Relaxed surfaces of AsCo2Mn (I-4m2)

Miller indices refer to the conventional cell with roughly a = 3.8 Å, c = 7.0 Å. A slab's termination, or an adsorbate's site, needn't be the most stable one. Unless it was free, the lattice is the bulk crystal's, which may come from another functional.

A (103) slab (10 As, 20 Co and 10 Mn atoms, net moment 73.7 μB), relaxed in r2SCAN with the first 14 atoms held:
40
Lattice="6.9256 0 0 1.9191 7.0343 0 0 0 24.7531" pbc="T T F"
Mn 5.591 2.254 10.806
Mn 6.55 5.771 10.806
As 1.168 1.571 11.329
As 2.128 5.088 11.329
Co 3.671 0.888 11.853
Co 4.631 4.405 11.853
Co 6.175 0.205 12.377
Co 7.134 3.722 12.377
Mn 2.712 3.039 12.9
Mn 3.671 6.556 12.9
As 5.215 2.356 13.424
As 6.175 5.873 13.424
Co 0.793 1.673 13.948
Co 1.752 5.19 13.948
As 2.222 6.921 7.381
As 6.791 3.862 7.593
Co 4.511 6.264 8.172
Co 6.008 1.791 8.333
Co 7.097 6.034 8.323
Mn 1.571 1.692 8.609
Mn 2.519 4.764 8.654
As 3.977 0.954 9.211
Co 5.16 4.231 9.283
Co 6.806 0.046 9.864
Co 7.534 3.622 9.907
Co 3.074 2.95 10.33
Co 4.102 6.395 10.396
Co 3.184 1.028 14.417
Co 4.21 4.47 14.486
Mn 5.875 0.305 14.896
Mn 6.687 3.831 15.096
As 3.327 6.602 15.653
As 2.237 3.186 15.79
Co 4.768 2.294 15.887
Co 5.871 6.165 15.89
Co 8.09 5.419 16.415
Co 7.137 1.747 16.472
Mn 4.646 4.435 17.021
Mn 2.922 1.071 17.133
As 5.309 0.477 17.537

A (001) slab (6 As, 12 Co and 6 Mn atoms, net moment 44.3 μB), relaxed in r2SCAN:
24
Lattice="5.1558 0 0 0 5.1558 0 0 0 25.7963" pbc="T T F"
As 0 0 7.34
Co 2.578 0 7.475
Mn 1.278 1.655 8.821
Mn 3.878 3.501 8.821
Co 3.92 1.009 9.229
Co 1.236 4.147 9.229
Co 2.578 2.578 10.878
As 2.578 0 11.035
As 0 2.578 10.974
Co 0 0 11.099
Co 1.318 1.289 12.898
Mn 3.87 1.289 12.898
Mn 1.286 3.867 12.898
Co 3.838 3.867 12.898
Co 0 2.578 14.698
As 0 0 14.822
As 2.578 2.578 14.761
Co 2.578 0 14.918
Co 3.92 1.569 16.568
Co 1.236 3.587 16.568
Mn 1.278 0.923 16.975
Mn 3.878 4.233 16.975
Co 2.578 2.578 18.322
As 0 2.578 18.456
